Relaxed surfaces of TaBO4 (I41/amd)

Miller indices refer to the conventional cell with roughly a = 6.2 Å, c = 5.5 Å. A slab's termination, or an adsorbate's site, needn't be the most stable one. Unless it was free, the lattice is the bulk crystal's, which may come from another functional.

A (100) slab with H2O added as an adsorbate (6 B, 2 H, 25 O and 6 Ta atoms), relaxed in r2SCAN with the first 12 atoms held:
39
Lattice="5.4814 0 0 0 6.223 0 0 0 23.3443" pbc="T T F"
O 0.394 1.558 6.222
O 5.078 4.667 6.222
O 3.787 0.473 7.16
B 4.811 1.557 7.178
O 3.786 2.639 7.16
O 1.686 3.586 7.16
B 0.66 4.668 7.178
O 1.684 5.752 7.16
Ta 1.969 1.556 7.344
Ta 3.503 4.668 7.344
O 0.214 1.557 8.443
O 5.258 4.668 8.443
O 2.434 1.552 9.304
O 3.034 4.674 9.307
O 4.369 0.445 10.42
Ta 0.654 1.563 10.423
B 3.418 1.555 10.411
O 4.363 2.672 10.412
O 1.11 3.552 10.43
B 2.065 4.67 10.44
Ta 4.811 4.663 10.421
O 1.105 5.783 10.437
O 2.449 1.558 11.532
O 3.044 4.667 11.541
O 0.218 1.576 12.411
O 5.239 4.651 12.407
Ta 2.007 1.541 13.477
Ta 3.523 4.685 13.544
O 1.71 3.578 13.599
B 0.692 4.659 13.601
O 1.695 5.766 13.57
O 3.831 0.468 13.7
B 4.851 1.564 13.678
O 3.809 2.634 13.738
O 0.445 1.566 14.638
O 5.207 4.653 14.638
O 2.969 4.695 15.719
H 2.166 4.184 15.891
H 3.74 4.295 16.146

A (100) slab with H2O added as an adsorbate (6 B, 2 H, 25 O and 6 Ta atoms), relaxed in r2SCAN with the first 12 atoms held:
39
Lattice="5.4814 0 0 0 6.223 0 0 0 23.3443" pbc="T T F"
O 0.394 1.558 6.222
O 5.078 4.667 6.222
O 3.787 0.473 7.16
B 4.811 1.557 7.178
O 3.786 2.639 7.16
O 1.686 3.586 7.16
B 0.66 4.668 7.178
O 1.684 5.752 7.16
Ta 1.969 1.556 7.344
Ta 3.503 4.668 7.344
O 0.214 1.557 8.443
O 5.258 4.668 8.443
O 2.438 1.561 9.301
O 3.036 4.663 9.305
O 4.375 0.445 10.397
Ta 0.66 1.556 10.415
B 3.429 1.554 10.399
O 4.372 2.669 10.419
Ta 4.806 4.67 10.43
O 1.104 5.781 10.437
O 1.106 3.554 10.455
B 2.075 4.67 10.451
O 2.467 1.538 11.522
O 3.053 4.687 11.534
O 0.241 1.528 12.4
O 5.218 4.689 12.454
O 1.723 3.55 13.405
Ta 2.057 1.544 13.452
B 0.767 4.638 13.471
O 1.7 5.768 13.497
B 4.884 1.549 13.648
Ta 3.47 4.663 13.627
O 3.87 0.454 13.73
O 3.856 2.634 13.686
O 0.486 1.614 14.618
O 5.414 4.574 14.697
H 0.007 3.716 15.145
O 3.047 4.624 15.506
H 2.149 4.794 15.806

A (100) slab with NH3 added as an adsorbate (6 B, 3 H, 1 N, 24 O and 6 Ta atoms), relaxed in r2SCAN with the first 12 atoms held:
40
Lattice="5.4814 0 0 0 6.223 0 0 0 23.3443" pbc="T T F"
O 0.394 1.558 6.222
O 5.078 4.667 6.222
O 3.787 0.473 7.16
B 4.811 1.557 7.178
O 3.786 2.639 7.16
O 1.686 3.586 7.16
B 0.66 4.668 7.178
O 1.684 5.752 7.16
Ta 1.969 1.556 7.344
Ta 3.503 4.668 7.344
O 0.214 1.557 8.443
O 5.258 4.668 8.443
O 2.432 1.555 9.283
O 3.029 4.673 9.302
Ta 0.66 1.562 10.432
B 3.382 1.553 10.442
O 1.091 3.554 10.41
B 2.033 4.672 10.397
Ta 4.803 4.663 10.422
O 1.083 5.779 10.404
O 4.373 0.453 10.466
O 4.365 2.666 10.466
O 2.393 1.544 11.484
O 2.988 4.678 11.516
O 5.211 4.674 12.394
O 0.26 1.569 12.669
O 3.753 0.432 13.442
O 3.736 2.68 13.415
Ta 3.37 4.676 13.446
B 4.643 1.566 13.563
B 0.569 4.667 13.638
Ta 2.039 1.554 13.653
O 1.59 3.591 13.704
O 1.579 5.755 13.714
O 4.958 4.651 14.615
N 4.978 1.604 15.176
O 2.163 1.561 15.42
H 0.057 0.84 15.547
H 5.405 2.479 15.475
H 4.024 1.557 15.585

A (100) slab with NH3 added as an adsorbate (6 B, 3 H, 1 N, 24 O and 6 Ta atoms), relaxed in r2SCAN with the first 12 atoms held:
40
Lattice="5.4814 0 0 0 6.223 0 0 0 23.3443" pbc="T T F"
O 0.394 1.558 6.222
O 5.078 4.667 6.222
O 3.787 0.473 7.16
B 4.811 1.557 7.178
O 3.786 2.639 7.16
O 1.686 3.586 7.16
B 0.66 4.668 7.178
O 1.684 5.752 7.16
Ta 1.969 1.556 7.344
Ta 3.503 4.668 7.344
O 0.214 1.557 8.443
O 5.258 4.668 8.443
O 2.44 1.546 9.301
O 3.037 4.677 9.304
O 4.378 0.446 10.422
Ta 0.663 1.562 10.412
B 3.432 1.556 10.399
O 4.374 2.668 10.398
O 1.106 3.552 10.438
Ta 4.805 4.66 10.435
B 2.077 4.666 10.453
O 1.103 5.778 10.461
O 2.469 1.571 11.521
O 3.054 4.649 11.531
O 0.253 1.589 12.4
O 5.219 4.636 12.473
Ta 2.068 1.567 13.449
O 1.73 5.785 13.424
O 1.703 3.57 13.523
B 0.774 4.691 13.482
B 4.889 1.572 13.637
O 3.866 0.486 13.665
O 3.876 2.658 13.717
Ta 3.48 4.689 13.65
O 0.482 1.502 14.621
O 5.419 4.811 14.722
H 0.048 5.717 15.069
N 3.025 4.678 15.594
H 2.095 4.505 15.948
H 3.717 4.536 16.314

A (100) slab with NH3 added as an adsorbate (6 B, 3 H, 1 N, 24 O and 6 Ta atoms), relaxed in r2SCAN with the first 12 atoms held:
40
Lattice="5.4814 0 0 0 6.223 0 0 0 23.3443" pbc="T T F"
O 0.394 1.558 6.222
O 5.078 4.667 6.222
O 3.787 0.473 7.16
B 4.811 1.557 7.178
O 3.786 2.639 7.16
O 1.686 3.586 7.16
B 0.66 4.668 7.178
O 1.684 5.752 7.16
Ta 1.969 1.556 7.344
Ta 3.503 4.668 7.344
O 0.214 1.557 8.443
O 5.258 4.668 8.443
O 2.433 1.556 9.304
O 3.034 4.668 9.305
O 4.366 0.444 10.414
Ta 0.652 1.557 10.423
B 3.418 1.557 10.407
O 4.366 2.669 10.413
O 1.107 3.551 10.433
B 2.067 4.668 10.441
Ta 4.81 4.668 10.42
O 1.107 5.785 10.434
O 2.452 1.557 11.532
O 3.045 4.668 11.538
O 0.213 1.557 12.418
O 5.24 4.667 12.402
Ta 2.013 1.555 13.47
O 1.711 3.57 13.562
B 0.703 4.667 13.586
Ta 3.533 4.668 13.553
O 1.71 5.766 13.56
O 3.825 0.474 13.746
B 4.86 1.556 13.691
O 3.825 2.637 13.749
O 0.459 1.556 14.648
O 5.237 4.666 14.636
N 2.928 4.674 15.756
H 1.921 4.684 15.9
H 3.342 3.854 16.185
H 3.36 5.485 16.182

A (100) slab (6 B, 24 O and 6 Ta atoms), relaxed in r2SCAN with the first 12 atoms held:
36
Lattice="5.4814 0 0 0 6.223 0 0 0 23.3443" pbc="T T F"
O 0.394 1.558 6.222
O 5.078 4.667 6.222
O 3.787 0.473 7.16
B 4.811 1.557 7.178
O 3.786 2.639 7.16
O 1.686 3.586 7.16
B 0.66 4.668 7.178
O 1.684 5.752 7.16
Ta 1.969 1.556 7.344
Ta 3.503 4.668 7.344
O 0.214 1.557 8.443
O 5.258 4.668 8.443
O 2.435 1.556 9.306
O 3.037 4.668 9.306
O 4.363 0.442 10.422
Ta 0.654 1.557 10.422
B 3.412 1.557 10.422
O 4.363 2.672 10.422
O 1.109 3.553 10.422
B 2.06 4.668 10.422
Ta 4.818 4.668 10.422
O 1.109 5.783 10.422
O 2.436 1.556 11.538
O 3.037 4.668 11.538
O 0.214 1.557 12.401
O 5.258 4.667 12.401
Ta 1.969 1.556 13.5
Ta 3.503 4.669 13.5
O 3.787 0.473 13.684
B 4.812 1.557 13.666
O 3.786 2.639 13.684
O 1.686 3.586 13.684
B 0.661 4.667 13.666
O 1.685 5.751 13.684
O 0.395 1.558 14.622
O 5.078 4.667 14.622
